Relaxed crystal structures

La2SnO (I-42d), relaxed in r2SCAN+rVV10:
{"group": "I-42d", "cell": {"a": 7.314, "c": 8.141}, "sites": [["La", "8d", 0.1563, 0.25, 0.125], ["O", "4a", 0, 0, 0], ["Sn", "4b", 0, 0, 0.5]]}
